Relaxed crystal structures

Sr5Cr3F19 (P1), relaxed in r2SCAN:
{"group": "P1", "cell": {"a": 7.247, "b": 10.618, "c": 10.74, "alpha": 84.03, "beta": 71.95, "gamma": 70.05}, "sites": [["Sr", "1a", 0, 0, 0], ["Sr", "1a", 0.0032, 0.686, 0.7986], ["Sr", "1a", 0.171, 0.8462, 0.3104], ["Sr", "1a", 0.3387, 0.1859, 0.6423], ["Sr", "1a", 0.508, 0.3488, 0.1444], ["Sr", "1a", 0.5268, 1.0338, 0.9363], ["Sr", "1a", 0.5513, 0.7906, 0.6235], ["Sr", "1a", 0.6921, 0.3601, 0.7487], ["Sr", "1a", 0.8097, 0.6889, 0.1915], ["Sr", "1a", 0.9732, 0.2486, 0.3021], ["Cr", "1a", 0.0276, 0.5266, 0.4635], ["Cr", "1a", 0.096, 0.3522, 0.9529], ["Cr", "1a", 0.4127, 0.687, 0.9903], ["Cr", "1a", 0.5218, 0.515, 0.4775], ["Cr", "1a", 0.5731, 0.0381, 0.3041], ["Cr", "1a", 0.9404, 1.0055, 0.6282], ["F", "1a", -0.0472, 0.0482, 0.4502], ["F", "1a", 0.0146, 0.1578, 0.6455], ["F", "1a", 0.1516, 0.3652, 0.5319], ["F", "1a", 0.1105, 0.0559, 0.1757], ["F", "1a", 0.1702, 0.694, 0.1327], ["F", "1a", 0.2099, 0.8812, 0.5694], ["F", "1a", 0.1737, 0.1698, 0.9043], ["F", "1a", 0.127, 0.4545, 0.2901], ["F", "1a", 0.2539, 0.2877, 0.0751], ["F", "1a", 0.2544, 0.5872, 0.4494], ["F", "1a", 0.2503, 0.7493, 0.8712], ["F", "1a", 0.3482, 0.8689, 0.0318], ["F", "1a", 0.3058, 0.1629, 0.3451], ["F", "1a", 0.3346, 0.3546, 0.814], ["F", "1a", 0.401, 0.9727, 0.7672], ["F", "1a", 0.4862, 0.8963, 0.2733], ["F", "1a", 0.5445, 0.9959, 0.4845], ["F", "1a", 0.4834, 0.5012, 0.9528], ["F", "1a", 0.423, 0.5848, 0.6521], ["F", "1a", 0.5484, 0.6381, 0.1224], ["F", "1a", 0.547, 0.6815, 0.4143], ["F", "1a", 0.5376, 0.3432, 0.5492], ["F", "1a", 0.6398, 0.447, 0.3066], ["F", "1a", 0.6401, 0.7039, 0.8503], ["F", "1a", 0.6077, 0.0866, 0.1258], ["F", "1a", 0.7079, 0.2106, 0.928], ["F", "1a", 0.6628, 0.1245, 0.7008], ["F", "1a", 0.6645, 0.1855, 0.3099], ["F", "1a", 0.8509, 0.856, 0.6279], ["F", "1a", 0.804, 0.8317, 0.0028], ["F", "1a", 0.8013, 0.4565, 0.4899], ["F", "1a", 0.8489, 0.9133, 0.2421], ["F", "1a", 0.8887, 0.5963, 0.6332], ["F", "1a", 0.9293, 0.9539, 0.8036], ["F", "1a", 0.872, 0.3262, 0.0896], ["F", "1a", 0.9084, 0.6992, 0.3983], ["F", "1a", 0.9534, 0.4037, 0.8253], ["F", "1a", 1.0191, 0.5375, -0.0049]]}

V3Si2O8 (Cmce), relaxed in r2SCAN:
{"group": "Cmce", "cell": {"a": 5.8, "b": 11.176, "c": 8.021}, "sites": [["V", "4a", 0, 0, 0], ["V", "8e", 0.25, 0.128, 0.25], ["Si", "8f", 0, 0.1276, 0.6144], ["O", "8f", 0, 0.009, 0.7451], ["O", "8f", 0, 0.2488, 0.7267], ["O", "16g", 0.2301, 0.12, 0.4993]]}

V3Si2O8 (P21/c), relaxed in r2SCAN:
{"group": "P2_1/c", "cell": {"a": 5.828, "b": 4.766, "c": 10.219, "beta": 87.83}, "sites": [["V", "2a", 0, 0, 0], ["V", "4e", 0.2601, 1.0017, 0.2685], ["Si", "4e", 0.248, 0.4355, 0.0935], ["O", "4e", 0.2321, 0.7728, 0.1019], ["O", "4e", 0.2345, 0.1893, 0.445], ["O", "4e", 0.0235, 0.2652, 0.1636], ["O", "4e", 0.4534, 0.3013, 0.1779]]}

FeUO4 (Pbcn), relaxed in r2SCAN:
{"group": "Pbcn", "cell": {"a": 4.908, "b": 11.929, "c": 5.116}, "sites": [["Fe", "4c", 0, 0.0617, 0.25], ["U", "4c", 0, 0.3309, 0.25], ["O", "8d", 0.2197, 0.1901, 0.0913], ["O", "8d", 0.2312, 0.0528, 0.571]]}

Na4VO4 (P-1), relaxed in r2SCAN:
{"group": "P-1", "cell": {"a": 5.715, "b": 5.723, "c": 8.483, "alpha": 86.37, "beta": 71.09, "gamma": 68.7}, "sites": [["Na", "2i", 0.044, 0.2315, 0.4338], ["Na", "2i", 0.2147, 0.7608, 0.1779], ["Na", "2i", 0.2253, 0.2537, 0.0146], ["Na", "2i", 0.4457, 0.2653, 0.6065], ["V", "2i", 0.4029, 0.7817, 0.7551], ["O", "2i", 0.1949, 0.9822, 0.6432], ["O", "2i", 0.2227, 0.639, 0.9172], ["O", "2i", 0.3198, 0.4732, 0.376], ["O", "2i", 0.4355, 0.0245, 0.1998]]}
